Relaxed structures: P42/nmc ZrO2(101) on I4/mmm Ca4P2O(110)

4 cells of ZrO2(101) on 2 of Ca4P2O(110), with [10-1] along [1-10]; the film is strained by +4.3% and +0.3% in the plane and −2.2% along its normal. The learned potential PET-MAD placed the film on the substrate, for up to three pairs of terminations. DFT then relaxed up to 6 Å on each side of the interface, with the rest of the substrate held and the rest of the film rigid, and the same atoms of each slab alone.

The strained slab of P42/nmc ZrO2(101) alone (112 O and 56 Zr atoms), relaxed in r2SCAN+rVV10:
168
Lattice="6.3398 0 0 0 15.0082 0 0 0 33.6" pbc="T T F"
O 5.499 12.691 7.197
O 5.304 1.34 7.267
O 5.296 4.967 7.254
O 5.224 8.73 7.375
O 2.211 9.804 7.368
O 2.5 2.778 7.6
O 2.444 6.422 7.581
O 2.601 14.139 7.597
Zr 3.361 8.317 8.047
Zr 3.524 1.062 8.119
Zr 3.534 4.699 8.184
Zr 0.333 9.964 8.236
Zr 0.302 2.563 8.285
Zr 0.26 6.25 8.3
Zr 3.802 12.531 8.262
Zr 0.504 13.784 8.284
O 1.069 0.794 8.832
O 1.286 11.979 8.752
O 1.04 4.505 8.855
O 0.946 8.16 8.919
O 4.792 10.761 9.042
O 4.76 3.013 9.096
O 4.702 6.591 9.092
O 4.86 14.161 9.092
O 3.342 1.08 10.14
O 3.274 8.674 10.057
O 3.265 4.799 10.225
O 3.318 12.479 10.282
O 0.572 2.644 10.506
O 0.573 10.149 10.454
O 0.679 13.89 10.495
O 0.567 6.364 10.566
Zr 1.486 0.754 11.04
Zr 1.417 4.463 11.038
Zr 1.446 8.233 11.023
Zr 4.64 10.208 11.031
Zr 1.447 11.954 11.01
Zr 4.636 2.67 11.119
Zr 4.657 6.414 11.124
Zr 4.672 13.945 11.164
O 5.49 0.844 11.641
O 5.447 8.356 11.6
O 5.508 12.096 11.639
O 5.447 4.572 11.664
O 2.749 2.833 11.935
O 2.794 6.721 11.927
O 2.773 10.398 11.911
O 2.825 14.282 11.979
O 1.322 0.908 13.091
O 1.322 4.66 13.091
O 1.322 8.412 13.091
O 1.322 12.165 13.091
O 4.952 2.777 13.4
O 4.952 6.529 13.4
O 4.952 10.282 13.4
O 4.952 14.034 13.4
Zr 5.784 0.903 13.931
Zr 5.784 4.655 13.931
Zr 5.784 8.407 13.931
Zr 5.784 12.159 13.931
Zr 2.627 2.78 13.988
Zr 2.627 6.532 13.988
Zr 2.627 10.284 13.988
Zr 2.627 14.037 13.988
O 3.446 0.906 14.529
O 3.446 4.658 14.529
O 3.446 8.41 14.529
O 3.446 12.162 14.529
O 0.745 2.778 14.827
O 0.745 6.53 14.827
O 0.745 10.282 14.827
O 0.745 14.034 14.827
O 5.612 0.908 15.985
O 5.612 4.66 15.985
O 5.612 8.412 15.985
O 5.612 12.165 15.985
O 2.902 2.777 16.294
O 2.902 6.529 16.294
O 2.902 10.282 16.294
O 2.902 14.034 16.294
Zr 3.733 0.903 16.825
Zr 3.733 4.655 16.825
Zr 3.733 8.407 16.825
Zr 3.733 12.159 16.825
Zr 0.577 2.78 16.882
Zr 0.577 6.532 16.882
Zr 0.577 10.284 16.882
Zr 0.577 14.037 16.882
O 1.396 0.906 17.423
O 1.396 4.658 17.423
O 1.396 8.41 17.423
O 1.396 12.162 17.423
O 5.035 2.778 17.721
O 5.035 6.53 17.721
O 5.035 10.282 17.721
O 5.035 14.034 17.721
O 3.561 0.908 18.878
O 3.561 4.66 18.878
O 3.561 8.412 18.878
O 3.561 12.165 18.878
O 0.852 2.777 19.188
O 0.852 6.529 19.188
O 0.852 10.282 19.188
O 0.852 14.034 19.188
Zr 1.683 0.903 19.719
Zr 1.683 4.655 19.719
Zr 1.683 8.407 19.719
Zr 1.683 12.159 19.719
Zr 4.866 2.78 19.776
Zr 4.866 6.532 19.776
Zr 4.866 10.284 19.776
Zr 4.866 14.037 19.776
O 5.685 0.906 20.317
O 5.685 4.658 20.317
O 5.685 8.41 20.317
O 5.685 12.162 20.317
O 2.984 2.778 20.615
O 2.984 6.53 20.615
O 2.984 10.282 20.615
O 2.984 14.034 20.615
O 1.516 0.747 21.761
O 1.516 4.5 21.761
O 1.516 8.252 21.761
O 1.516 12.004 21.761
O 5.175 2.85 22.071
O 5.175 6.602 22.071
O 5.175 10.354 22.071
O 5.175 14.106 22.071
Zr 5.996 1.016 22.601
Zr 5.996 4.768 22.601
Zr 5.996 8.52 22.601
Zr 5.996 12.272 22.601
Zr 2.865 2.97 22.677
Zr 2.865 6.722 22.677
Zr 2.865 10.474 22.677
Zr 2.865 14.226 22.677
O 3.698 1.057 23.201
O 3.698 4.809 23.201
O 3.698 8.561 23.201
O 3.698 12.313 23.201
O 1.029 2.552 23.549
O 1.029 6.304 23.549
O 1.029 10.056 23.549
O 1.029 13.808 23.549
O 5.831 0.609 24.592
O 5.831 4.361 24.592
O 5.831 8.113 24.592
O 5.831 11.865 24.592
O 3.231 2.944 24.894
O 3.231 6.696 24.894
O 3.231 10.448 24.894
O 3.231 14.2 24.894
Zr 3.997 1.165 25.42
Zr 3.997 4.917 25.42
Zr 3.997 8.669 25.42
Zr 3.997 12.421 25.42
Zr 0.821 2.844 25.561
Zr 0.821 6.596 25.561
Zr 0.821 10.348 25.561
Zr 0.821 14.101 25.561
O 1.789 0.98 26.093
O 1.789 4.732 26.093
O 1.789 8.484 26.093
O 1.789 12.236 26.093
O 5.368 2.396 26.413
O 5.368 6.148 26.413
O 5.368 9.9 26.413
O 5.368 13.653 26.413
